Relaxed crystal structures

Ti2W2Pt2C3 (P-3m1), relaxed in r2SCAN:
{"group": "P-3m1", "cell": {"a": 2.974, "c": 14.183}, "sites": [["C", "1a", 0, 0, 0], ["Ti", "2d", "1/3", "2/3", 0.0895], ["C", "2d", "1/3", "2/3", 0.8194], ["W", "2c", 0, 0, 0.2666], ["Pt", "2d", "1/3", "2/3", 0.4193]]}

Ti3Re2C4 (R-3m), relaxed in r2SCAN:
{"group": "R-3m", "cell": {"a": 2.959, "c": 38.05}, "sites": [["Ti", "3a", 0, 0, 0], ["Ti", "6c", 0, 0, 0.2683], ["Re", "6c", 0, 0, 0.1953], ["C", "6c", 0, 0, 0.3675], ["C", "6c", 0, 0, 0.1049]]}

Ti5Pt2AuC4 (P-3m1), relaxed in r2SCAN:
{"group": "P-3m1", "cell": {"a": 3.029, "c": 18.53}, "sites": [["Ti", "1a", 0, 0, 0], ["Ti", "2d", "1/3", "2/3", 0.8676], ["Ti", "2d", "1/3", "2/3", 0.2656], ["Pt", "2d", "1/3", "2/3", 0.6247], ["Au", "1b", 0, 0, 0.5], ["C", "2d", "1/3", "2/3", 0.068], ["C", "2c", 0, 0, 0.2053]]}

Ti2W2Au2C3 (P-3m1), relaxed in r2SCAN:
{"group": "P-3m1", "cell": {"a": 3.004, "c": 14.408}, "sites": [["C", "1a", 0, 0, 0], ["Ti", "2d", "1/3", "2/3", 0.0874], ["C", "2d", "1/3", "2/3", 0.8227], ["W", "2c", 0, 0, 0.2603], ["Au", "2d", "1/3", "2/3", 0.4201]]}

Ti3Ir2Au2C2 (P-3m1), relaxed in r2SCAN:
{"group": "P-3m1", "cell": {"a": 2.949, "c": 16.06}, "sites": [["Ti", "1a", 0, 0, 0], ["C", "2d", "1/3", "2/3", 0.0808], ["Ti", "2d", "1/3", "2/3", 0.8451], ["Ir", "2c", 0, 0, 0.281], ["Au", "2d", "1/3", "2/3", 0.4278]]}

Ti3Mo2Au3C4 (P-3m1), relaxed in r2SCAN:
{"group": "P-3m1", "cell": {"a": 3.024, "c": 19.095}, "sites": [["Ti", "1a", 0, 0, 0], ["Ti", "2d", "1/3", "2/3", 0.8691], ["Mo", "2d", "1/3", "2/3", 0.2595], ["Au", "2d", "1/3", "2/3", 0.6196], ["Au", "1b", 0, 0, 0.5], ["C", "2d", "1/3", "2/3", 0.066], ["C", "2c", 0, 0, 0.1989]]}

Ti2Mo2C3As2 (P-3m1), relaxed in r2SCAN:
{"group": "P-3m1", "cell": {"a": 3.114, "c": 13.323}, "sites": [["C", "1a", 0, 0, 0], ["Ti", "2d", "1/3", "2/3", 0.093], ["C", "2d", "1/3", "2/3", 0.8122], ["Mo", "2c", 0, 0, 0.2748], ["As", "2d", "1/3", "2/3", 0.415]]}

Ti5C4As (P63/mmc), relaxed in r2SCAN:
{"group": "P6_3/mmc", "cell": {"a": 3.118, "c": 26.971}, "sites": [["Ti", "2a", 0, 0, 0], ["Ti", "4f", "1/3", "2/3", 0.5897], ["Ti", "4f", "1/3", "2/3", 0.1789], ["As", "2d", "1/3", "2/3", 0.75], ["C", "4f", "1/3", "2/3", 0.0461], ["C", "4e", 0, 0, 0.1392]]}

HfTi2C2As (P63/mmc), relaxed in r2SCAN:
{"group": "P6_3/mmc", "cell": {"a": 3.247, "c": 17.127}, "sites": [["Hf", "2a", 0, 0, 0], ["Ti", "4f", "1/3", "2/3", 0.1435], ["As", "2b", 0, 0, 0.25], ["C", "4f", "1/3", "2/3", 0.5809]]}

HfTi4C4As (P-6m2), relaxed in r2SCAN:
{"group": "P-6m2", "cell": {"a": 3.169, "c": 27.217}, "sites": [["As", "1e", "2/3", "1/3", 0], ["Hf", "2h", "1/3", "2/3", 0.0754], ["C", "2g", 0, 0, 0.1194], ["Ti", "2i", "2/3", "1/3", 0.1679], ["C", "2h", "1/3", "2/3", 0.2106], ["Ti", "2g", 0, 0, 0.2558], ["C", "2i", "2/3", "1/3", 0.3013], ["Ti", "2h", "1/3", "2/3", 0.3438], ["C", "2g", 0, 0, 0.3928], ["Ti", "2i", "2/3", "1/3", 0.4315], ["As", "1d", "1/3", "2/3", 0.5]]}

Ti3C2As (P-3m1), relaxed in r2SCAN:
{"group": "P-3m1", "cell": {"a": 3.169, "c": 8.463}, "sites": [["Ti", "1a", 0, 0, 0], ["Ti", "2d", "1/3", "2/3", 0.7239], ["C", "2d", "1/3", "2/3", 0.1505], ["As", "1b", 0, 0, 0.5]]}

Ti3C2As (R-3m), relaxed in r2SCAN:
{"group": "R-3m", "cell": {"a": 3.15, "c": 50.988}, "sites": [["C", "3a", 0, 0, 0], ["C", "3b", 0, 0, 0.5], ["C", "6c", 0, 0, 0.3825], ["Ti", "6c", 0, 0, 0.3099], ["Ti", "6c", 0, 0, 0.0701], ["Ti", "6c", 0, 0, 0.1444], ["As", "6c", 0, 0, 0.2261]]}
